Relaxed structures from a DFT study of the reaction 2 Bi (top layer) → Bi2(g) + a dimer vacancy (desorption of a group V dimer) at the two atoms of one dimer (bare Bi and bare Bi) on clean Si(001)-2×1, strained by −3.0% in its plane

They can include metastable forms and reference structures, such as a clean host or a free molecule. Learned potentials proposed many of the starting structures, and made any amorphous part.

A slab (Bi2H32Si110), relaxed in r2SCAN+rVV10 with the first 64 atoms held:
144
Lattice="14.9135 0 0 0 14.9135 0 0 0 22.5" pbc="T T F"
H 1.864 0.753 6
H 5.593 0.753 6
H 9.321 0.753 6
H 13.049 0.753 6
H 1.864 2.975 6
H 5.593 2.975 6
H 9.321 2.975 6
H 13.049 2.975 6
H 1.864 4.482 6
H 5.593 4.482 6
H 9.321 4.482 6
H 13.049 4.482 6
H 1.864 6.704 6
H 5.593 6.704 6
H 9.321 6.704 6
H 13.049 6.704 6
H 1.864 8.21 6
H 5.593 8.21 6
H 9.321 8.21 6
H 13.049 8.21 6
H 1.864 10.432 6
H 5.593 10.432 6
H 9.321 10.432 6
H 13.049 10.432 6
H 1.864 11.938 6
H 5.593 11.938 6
H 9.321 11.938 6
H 13.049 11.938 6
H 1.864 14.16 6
H 5.593 14.16 6
H 9.321 14.16 6
H 13.049 14.16 6
Si 1.864 1.864 6.993
Si 5.593 1.864 6.993
Si 9.321 1.864 6.993
Si 13.049 1.864 6.993
Si 1.864 5.593 6.993
Si 5.593 5.593 6.993
Si 9.321 5.593 6.993
Si 13.049 5.593 6.993
Si 1.864 9.321 6.993
Si 5.593 9.321 6.993
Si 9.321 9.321 6.993
Si 13.049 9.321 6.993
Si 1.864 13.049 6.993
Si 5.593 13.049 6.993
Si 9.321 13.049 6.993
Si 13.049 13.049 6.993
Si 0 1.864 8.38
Si 3.728 1.864 8.38
Si 7.457 1.864 8.38
Si 11.185 1.864 8.38
Si 0 5.593 8.38
Si 3.728 5.593 8.38
Si 7.457 5.593 8.38
Si 11.185 5.593 8.38
Si 0 9.321 8.38
Si 3.728 9.321 8.38
Si 7.457 9.321 8.38
Si 11.185 9.321 8.38
Si 0 13.049 8.38
Si 3.728 13.049 8.38
Si 7.457 13.049 8.38
Si 11.185 13.049 8.38
Si 3.744 0 9.767
Si 7.387 0 9.767
Si 11.196 0 9.768
Si 14.851 0 9.767
Si 3.785 3.726 9.765
Si 7.445 3.73 9.77
Si 11.234 3.73 9.778
Si 14.893 3.727 9.763
Si 3.752 7.457 9.766
Si 7.399 7.457 9.766
Si 11.228 7.457 9.757
Si 14.853 7.457 9.772
Si 3.786 11.188 9.765
Si 7.447 11.184 9.77
Si 11.234 11.184 9.778
Si 14.893 11.187 9.763
Si 9.318 7.457 11.033
Si 1.838 0.001 11.064
Si 9.285 -0.001 11.063
Si 1.884 3.729 11.062
Si 9.337 3.754 11.096
Si 1.847 7.457 11.063
Si 1.885 11.188 11.061
Si 9.338 11.161 11.098
Si 5.559 0 11.248
Si 13.019 -0.001 11.239
Si 5.619 3.718 11.233
Si 13.078 3.725 11.239
Si 5.571 7.456 11.245
Si 5.62 11.195 11.233
Si 13.078 11.188 11.239
Si 13.029 7.456 11.258
Si 1.861 1.867 12.426
Si 9.311 1.865 12.432
Si 1.867 5.593 12.426
Si 9.365 5.645 12.44
Si 1.868 9.323 12.424
Si 9.365 9.268 12.439
Si 1.863 13.05 12.428
Si 9.312 13.049 12.437
Si 5.593 1.863 12.679
Si 13.051 1.86 12.669
Si 5.581 5.579 12.658
Si 13.047 5.577 12.677
Si 5.581 9.334 12.658
Si 13.048 9.335 12.676
Si 5.594 13.05 12.68
Si 13.051 13.053 12.669
Si 7.556 5.616 13.915
Si 7.557 9.299 13.914
Si 0.085 1.745 13.979
Si 7.536 1.72 13.997
Si 3.638 1.982 13.975
Si 11.098 1.952 13.966
Si 3.643 5.467 13.979
Si 11.096 5.491 13.971
Si 0.087 5.704 13.969
Si 0.088 9.206 13.969
Si 3.641 9.444 13.977
Si 11.096 9.42 13.97
Si 3.641 12.93 13.978
Si 11.101 12.958 13.973
Si 0.085 13.165 13.978
Si 7.534 13.195 14.001
Si 2.734 -0.001 14.718
Si 0.989 3.726 14.724
Si 8.505 3.669 14.7
Si 2.743 7.455 14.716
Si 0.992 11.184 14.722
Si 8.502 11.245 14.704
Si 10.174 14.912 14.722
Si 7.977 0.002 15.55
Si 3.193 3.723 15.518
Si 10.697 3.712 15.472
Si 0.535 7.455 15.501
Si 3.196 11.186 15.519
Si 10.696 11.196 15.473
Si 0.533 14.912 15.513
Bi 7.869 7.458 15.818
Bi 10.956 7.456 15.752

A slab (H32Si110), relaxed in r2SCAN+rVV10 with the first 64 atoms held:
142
Lattice="14.9135 0 0 0 14.9135 0 0 0 22.5" pbc="T T F"
H 1.864 0.753 6
H 5.593 0.753 6
H 9.321 0.753 6
H 13.049 0.753 6
H 1.864 2.975 6
H 5.593 2.975 6
H 9.321 2.975 6
H 13.049 2.975 6
H 1.864 4.482 6
H 5.593 4.482 6
H 9.321 4.482 6
H 13.049 4.482 6
H 1.864 6.704 6
H 5.593 6.704 6
H 9.321 6.704 6
H 13.049 6.704 6
H 1.864 8.21 6
H 5.593 8.21 6
H 9.321 8.21 6
H 13.049 8.21 6
H 1.864 10.432 6
H 5.593 10.432 6
H 9.321 10.432 6
H 13.049 10.432 6
H 1.864 11.938 6
H 5.593 11.938 6
H 9.321 11.938 6
H 13.049 11.938 6
H 1.864 14.16 6
H 5.593 14.16 6
H 9.321 14.16 6
H 13.049 14.16 6
Si 1.864 1.864 6.993
Si 5.593 1.864 6.993
Si 9.321 1.864 6.993
Si 13.049 1.864 6.993
Si 1.864 5.593 6.993
Si 5.593 5.593 6.993
Si 9.321 5.593 6.993
Si 13.049 5.593 6.993
Si 1.864 9.321 6.993
Si 5.593 9.321 6.993
Si 9.321 9.321 6.993
Si 13.049 9.321 6.993
Si 1.864 13.049 6.993
Si 5.593 13.049 6.993
Si 9.321 13.049 6.993
Si 13.049 13.049 6.993
Si 0 1.864 8.38
Si 3.728 1.864 8.38
Si 7.457 1.864 8.38
Si 11.185 1.864 8.38
Si 0 5.593 8.38
Si 3.728 5.593 8.38
Si 7.457 5.593 8.38
Si 11.185 5.593 8.38
Si 0 9.321 8.38
Si 3.728 9.321 8.38
Si 7.457 9.321 8.38
Si 11.185 9.321 8.38
Si 0 13.049 8.38
Si 3.728 13.049 8.38
Si 7.457 13.049 8.38
Si 11.185 13.049 8.38
Si 3.714 7.457 9.736
Si 7.363 7.457 9.722
Si 11.256 7.457 9.713
Si 14.903 7.457 9.731
Si 3.775 0 9.785
Si 7.437 0 9.798
Si 11.184 0 9.79
Si 14.846 0 9.781
Si 3.786 3.733 9.771
Si 7.455 3.739 9.78
Si 11.207 3.739 9.788
Si 14.877 3.732 9.775
Si 3.787 11.181 9.771
Si 7.455 11.175 9.78
Si 11.207 11.175 9.788
Si 14.878 11.181 9.775
Si 9.313 7.457 10.888
Si 1.85 -0.001 11.06
Si 1.879 3.725 11.062
Si 9.327 3.793 11.143
Si 1.846 7.456 11.076
Si 9.328 11.121 11.143
Si 1.879 11.185 11.061
Si 9.313 0 11.164
Si 5.627 3.747 11.242
Si 5.517 7.457 11.174
Si 13.093 7.456 11.16
Si 5.627 11.167 11.243
Si 5.608 0.001 11.285
Si 13.003 0 11.272
Si 13.045 3.744 11.254
Si 13.045 11.17 11.255
Si 1.864 1.861 12.426
Si 1.866 5.585 12.43
Si 9.322 5.755 12.403
Si 9.32 9.16 12.404
Si 1.866 9.326 12.431
Si 1.862 13.049 12.424
Si 9.318 1.922 12.501
Si 9.32 12.991 12.501
Si 5.584 5.646 12.638
Si 13.06 5.653 12.636
Si 5.583 9.268 12.64
Si 13.062 9.26 12.636
Si 5.597 1.901 12.699
Si 13.043 1.889 12.699
Si 5.597 13.014 12.697
Si 13.043 13.025 12.699
Si 7.519 6.174 13.859
Si 11.126 6.184 13.861
Si 7.516 8.733 13.861
Si 11.124 8.734 13.859
Si 0.092 1.745 13.977
Si 3.635 1.997 13.982
Si 7.538 2.049 14.03
Si 11.102 2.038 14.027
Si 3.65 5.485 13.968
Si 0.08 5.721 13.971
Si 0.08 9.191 13.973
Si 3.651 9.438 13.97
Si 3.633 12.925 13.978
Si 7.538 12.866 14.028
Si 11.102 12.874 14.029
Si 0.091 13.166 13.977
Si 2.752 0.004 14.723
Si 0.978 3.737 14.716
Si 2.739 7.461 14.711
Si 0.977 11.175 14.717
Si 8.202 4.162 14.932
Si 10.426 4.163 14.895
Si 8.213 10.749 14.911
Si 10.438 10.752 14.91
Si 8.201 0 14.998
Si 10.419 0 14.997
Si 0.546 -0.001 15.513
Si 3.183 3.746 15.512
Si 0.542 7.455 15.515
Si 3.183 11.178 15.512

A slab (H32Si110), relaxed in r2SCAN+rVV10 with the first 64 atoms held:
142
Lattice="14.9135 0 0 0 14.9135 0 0 0 22.5" pbc="T T F"
H 1.864 0.753 6
H 5.593 0.753 6
H 9.321 0.753 6
H 13.049 0.753 6
H 1.864 2.975 6
H 5.593 2.975 6
H 9.321 2.975 6
H 13.049 2.975 6
H 1.864 4.482 6
H 5.593 4.482 6
H 9.321 4.482 6
H 13.049 4.482 6
H 1.864 6.704 6
H 5.593 6.704 6
H 9.321 6.704 6
H 13.049 6.704 6
H 1.864 8.21 6
H 5.593 8.21 6
H 9.321 8.21 6
H 13.049 8.21 6
H 1.864 10.432 6
H 5.593 10.432 6
H 9.321 10.432 6
H 13.049 10.432 6
H 1.864 11.938 6
H 5.593 11.938 6
H 9.321 11.938 6
H 13.049 11.938 6
H 1.864 14.16 6
H 5.593 14.16 6
H 9.321 14.16 6
H 13.049 14.16 6
Si 1.864 1.864 6.993
Si 5.593 1.864 6.993
Si 9.321 1.864 6.993
Si 13.049 1.864 6.993
Si 1.864 5.593 6.993
Si 5.593 5.593 6.993
Si 9.321 5.593 6.993
Si 13.049 5.593 6.993
Si 1.864 9.321 6.993
Si 5.593 9.321 6.993
Si 9.321 9.321 6.993
Si 13.049 9.321 6.993
Si 1.864 13.049 6.993
Si 5.593 13.049 6.993
Si 9.321 13.049 6.993
Si 13.049 13.049 6.993
Si 0 1.864 8.38
Si 3.728 1.864 8.38
Si 7.457 1.864 8.38
Si 11.185 1.864 8.38
Si 0 5.593 8.38
Si 3.728 5.593 8.38
Si 7.457 5.593 8.38
Si 11.185 5.593 8.38
Si 0 9.321 8.38
Si 3.728 9.321 8.38
Si 7.457 9.321 8.38
Si 11.185 9.321 8.38
Si 0 13.049 8.38
Si 3.728 13.049 8.38
Si 7.457 13.049 8.38
Si 11.185 13.049 8.38
Si 3.714 7.457 9.734
Si 7.361 7.457 9.723
Si 11.256 7.457 9.716
Si 14.902 7.457 9.729
Si 3.774 0 9.783
Si 7.437 0 9.8
Si 11.184 0 9.792
Si 14.845 0 9.779
Si 3.788 3.733 9.77
Si 7.454 3.739 9.782
Si 11.208 3.739 9.79
Si 14.877 3.733 9.774
Si 3.788 11.18 9.77
Si 7.454 11.175 9.782
Si 11.209 11.175 9.79
Si 14.877 11.181 9.774
Si 9.311 7.457 10.893
Si 1.849 0 11.057
Si 1.88 3.726 11.059
Si 9.328 3.783 11.146
Si 1.845 7.456 11.073
Si 9.329 11.131 11.146
Si 1.88 11.186 11.059
Si 9.314 0 11.17
Si 5.626 3.744 11.243
Si 5.514 7.457 11.173
Si 13.095 7.456 11.16
Si 5.626 11.17 11.243
Si 5.605 0.001 11.282
Si 13.006 0 11.27
Si 13.047 3.741 11.255
Si 13.047 11.172 11.256
Si 1.863 1.862 12.423
Si 1.866 5.585 12.427
Si 9.322 5.752 12.41
Si 9.321 9.161 12.409
Si 1.865 9.326 12.427
Si 1.862 13.051 12.422
Si 9.32 1.919 12.51
Si 9.321 12.995 12.511
Si 5.584 5.645 12.637
Si 13.061 5.652 12.634
Si 5.583 9.269 12.637
Si 13.062 9.261 12.635
Si 5.601 1.897 12.698
Si 13.041 1.886 12.697
Si 5.6 13.018 12.696
Si 13.039 13.027 12.698
Si 7.522 6.152 13.859
Si 11.123 6.162 13.859
Si 7.518 8.754 13.86
Si 11.121 8.756 13.858
Si 0.091 1.745 13.975
Si 3.636 1.994 13.977
Si 7.539 2.032 14.029
Si 11.104 2.025 14.026
Si 3.651 5.482 13.965
Si 0.081 5.72 13.969
Si 0.081 9.191 13.972
Si 3.65 9.436 13.966
Si 3.635 12.925 13.975
Si 7.537 12.883 14.027
Si 11.103 12.885 14.029
Si 0.09 13.166 13.973
Si 2.747 0.003 14.718
Si 0.98 3.736 14.712
Si 2.736 7.459 14.708
Si 0.979 11.176 14.714
Si 8.179 4.146 15
Si 10.465 4.148 14.981
Si 8.191 10.765 14.977
Si 10.477 10.765 15.003
Si 8.165 0 15.1
Si 10.462 -0.001 15.096
Si 3.186 3.743 15.508
Si 0.54 7.454 15.512
Si 3.185 11.177 15.507
Si 0.542 14.912 15.51

A slab (H32Si110), relaxed in r2SCAN+rVV10 with the first 64 atoms held:
142
Lattice="14.9135 0 0 0 14.9135 0 0 0 22.5" pbc="T T F"
H 1.864 0.753 6
H 5.593 0.753 6
H 9.321 0.753 6
H 13.049 0.753 6
H 1.864 2.975 6
H 5.593 2.975 6
H 9.321 2.975 6
H 13.049 2.975 6
H 1.864 4.482 6
H 5.593 4.482 6
H 9.321 4.482 6
H 13.049 4.482 6
H 1.864 6.704 6
H 5.593 6.704 6
H 9.321 6.704 6
H 13.049 6.704 6
H 1.864 8.21 6
H 5.593 8.21 6
H 9.321 8.21 6
H 13.049 8.21 6
H 1.864 10.432 6
H 5.593 10.432 6
H 9.321 10.432 6
H 13.049 10.432 6
H 1.864 11.938 6
H 5.593 11.938 6
H 9.321 11.938 6
H 13.049 11.938 6
H 1.864 14.16 6
H 5.593 14.16 6
H 9.321 14.16 6
H 13.049 14.16 6
Si 1.864 1.864 6.993
Si 5.593 1.864 6.993
Si 9.321 1.864 6.993
Si 13.049 1.864 6.993
Si 1.864 5.593 6.993
Si 5.593 5.593 6.993
Si 9.321 5.593 6.993
Si 13.049 5.593 6.993
Si 1.864 9.321 6.993
Si 5.593 9.321 6.993
Si 9.321 9.321 6.993
Si 13.049 9.321 6.993
Si 1.864 13.049 6.993
Si 5.593 13.049 6.993
Si 9.321 13.049 6.993
Si 13.049 13.049 6.993
Si 0 1.864 8.38
Si 3.728 1.864 8.38
Si 7.457 1.864 8.38
Si 11.185 1.864 8.38
Si 0 5.593 8.38
Si 3.728 5.593 8.38
Si 7.457 5.593 8.38
Si 11.185 5.593 8.38
Si 0 9.321 8.38
Si 3.728 9.321 8.38
Si 7.457 9.321 8.38
Si 11.185 9.321 8.38
Si 0 13.049 8.38
Si 3.728 13.049 8.38
Si 7.457 13.049 8.38
Si 11.185 13.049 8.38
Si 0.037 7.457 9.735
Si 3.766 7.457 9.732
Si 7.424 7.457 9.732
Si 11.32 7.456 9.713
Si 3.797 0 9.783
Si 7.446 0 9.785
Si 11.215 0 9.795
Si 14.871 0 9.779
Si 3.757 3.733 9.774
Si 7.41 3.74 9.783
Si 11.177 3.741 9.787
Si 14.845 3.732 9.773
Si 3.757 11.18 9.774
Si 7.409 11.174 9.783
Si 11.177 11.172 9.787
Si 14.845 11.182 9.773
Si 9.393 7.457 10.899
Si 1.878 0 11.059
Si 9.324 0 11.14
Si 1.841 3.726 11.059
Si 9.284 3.785 11.135
Si 1.905 7.457 11.073
Si 9.284 11.128 11.134
Si 1.841 11.186 11.06
Si 5.574 7.458 11.17
Si 13.151 7.457 11.175
Si 5.637 0 11.278
Si 13.046 0 11.277
Si 5.582 3.746 11.26
Si 13.004 3.738 11.251
Si 5.582 11.168 11.26
Si 13.003 11.177 11.252
Si 1.857 1.862 12.423
Si 1.87 5.586 12.427
Si 9.313 5.75 12.426
Si 9.313 9.163 12.422
Si 1.87 9.327 12.428
Si 1.857 13.05 12.423
Si 9.305 1.911 12.488
Si 9.304 13.002 12.488
Si 13.066 5.644 12.638
Si 5.6 5.654 12.647
Si 5.602 9.261 12.647
Si 13.065 9.271 12.638
Si 5.604 1.89 12.701
Si 13.024 1.886 12.702
Si 5.605 13.024 12.702
Si 13.023 13.028 12.704
Si 7.532 6.136 13.905
Si 11.134 6.153 13.871
Si 7.533 8.784 13.907
Si 11.13 8.766 13.871
Si 3.634 1.749 13.97
Si 11.072 1.907 14.026
Si 0.082 1.989 13.977
Si 7.536 2.105 14.034
Si 0.085 5.479 13.966
Si 3.657 5.72 13.97
Si 3.657 9.195 13.97
Si 0.084 9.434 13.966
Si 7.537 12.805 14.034
Si 0.082 12.925 13.976
Si 11.07 13.009 14.028
Si 3.634 13.167 13.97
Si 0.977 0 14.718
Si 2.748 3.74 14.712
Si 10.268 4.103 14.705
Si 0.998 7.456 14.707
Si 10.259 10.814 14.708
Si 2.749 11.176 14.713
Si 8.382 -0.001 14.786
Si 8.058 4.156 15.254
Si 8.051 10.759 15.273
Si 10.589 0.002 15.427
Si 3.184 0.001 15.506
Si 0.542 3.738 15.507
Si 3.193 7.458 15.507
Si 0.541 11.176 15.506

A slab (H32Si110), relaxed in r2SCAN+rVV10 with the first 64 atoms held:
142
Lattice="14.9135 0 0 0 14.9135 0 0 0 22.5" pbc="T T F"
H 1.864 0.753 6
H 5.593 0.753 6
H 9.321 0.753 6
H 13.049 0.753 6
H 1.864 2.975 6
H 5.593 2.975 6
H 9.321 2.975 6
H 13.049 2.975 6
H 1.864 4.482 6
H 5.593 4.482 6
H 9.321 4.482 6
H 13.049 4.482 6
H 1.864 6.704 6
H 5.593 6.704 6
H 9.321 6.704 6
H 13.049 6.704 6
H 1.864 8.21 6
H 5.593 8.21 6
H 9.321 8.21 6
H 13.049 8.21 6
H 1.864 10.432 6
H 5.593 10.432 6
H 9.321 10.432 6
H 13.049 10.432 6
H 1.864 11.938 6
H 5.593 11.938 6
H 9.321 11.938 6
H 13.049 11.938 6
H 1.864 14.16 6
H 5.593 14.16 6
H 9.321 14.16 6
H 13.049 14.16 6
Si 1.864 1.864 6.993
Si 5.593 1.864 6.993
Si 9.321 1.864 6.993
Si 13.049 1.864 6.993
Si 1.864 5.593 6.993
Si 5.593 5.593 6.993
Si 9.321 5.593 6.993
Si 13.049 5.593 6.993
Si 1.864 9.321 6.993
Si 5.593 9.321 6.993
Si 9.321 9.321 6.993
Si 13.049 9.321 6.993
Si 1.864 13.049 6.993
Si 5.593 13.049 6.993
Si 9.321 13.049 6.993
Si 13.049 13.049 6.993
Si 0 1.864 8.38
Si 3.728 1.864 8.38
Si 7.457 1.864 8.38
Si 11.185 1.864 8.38
Si 0 5.593 8.38
Si 3.728 5.593 8.38
Si 7.457 5.593 8.38
Si 11.185 5.593 8.38
Si 0 9.321 8.38
Si 3.728 9.321 8.38
Si 7.457 9.321 8.38
Si 11.185 9.321 8.38
Si 0 13.049 8.38
Si 3.728 13.049 8.38
Si 7.457 13.049 8.38
Si 11.185 13.049 8.38
Si 3.693 7.457 9.736
Si 7.323 7.457 9.714
Si 11.219 7.457 9.733
Si 14.877 7.457 9.733
Si 3.77 0 9.779
Si 7.426 0 9.795
Si 11.196 0 9.786
Si 14.844 0 9.782
Si 3.797 3.732 9.773
Si 7.465 3.741 9.787
Si 11.233 3.739 9.783
Si 14.886 3.733 9.774
Si 3.797 11.181 9.773
Si 7.465 11.173 9.787
Si 11.232 11.174 9.783
Si 14.885 11.18 9.774
Si 9.251 7.455 10.9
Si 1.85 0 11.058
Si 9.316 -0.001 11.14
Si 1.887 3.726 11.059
Si 9.358 3.786 11.134
Si 1.824 7.457 11.074
Si 9.357 11.127 11.135
Si 1.887 11.188 11.059
Si 5.492 7.457 11.176
Si 13.068 7.456 11.171
Si 5.595 0 11.276
Si 13.005 0 11.277
Si 5.638 3.737 11.251
Si 13.061 3.745 11.26
Si 5.638 11.176 11.25
Si 13.061 11.168 11.259
Si 1.87 1.863 12.423
Si 1.859 5.586 12.427
Si 9.329 5.749 12.427
Si 9.328 9.162 12.426
Si 1.859 9.329 12.428
Si 1.87 13.051 12.423
Si 9.338 1.912 12.487
Si 9.336 13.001 12.487
Si 5.577 5.643 12.638
Si 13.042 5.652 12.647
Si 5.577 9.271 12.639
Si 13.043 9.261 12.647
Si 5.616 1.886 12.702
Si 13.039 1.889 12.701
Si 5.616 13.028 12.701
Si 13.039 13.024 12.7
Si 7.51 6.148 13.875
Si 11.111 6.132 13.906
Si 7.509 8.764 13.874
Si 11.111 8.781 13.905
Si 0.094 1.746 13.972
Si 7.569 1.908 14.025
Si 3.645 1.99 13.976
Si 11.107 2.107 14.033
Si 3.644 5.482 13.966
Si 0.072 5.716 13.97
Si 0.073 9.193 13.971
Si 3.644 9.436 13.966
Si 11.106 12.809 14.032
Si 3.645 12.927 13.976
Si 7.567 13.005 14.024
Si 0.094 13.164 13.971
Si 2.749 0.002 14.718
Si 0.981 3.736 14.713
Si 8.379 4.1 14.71
Si 2.73 7.459 14.708
Si 8.375 10.813 14.709
Si 0.982 11.174 14.713
Si 10.271 0.001 14.79
Si 10.588 4.153 15.264
Si 10.586 10.762 15.256
Si 8.06 0 15.409
Si 3.188 3.74 15.506
Si 0.535 7.455 15.508
Si 3.188 11.178 15.506
Si 0.544 14.911 15.508
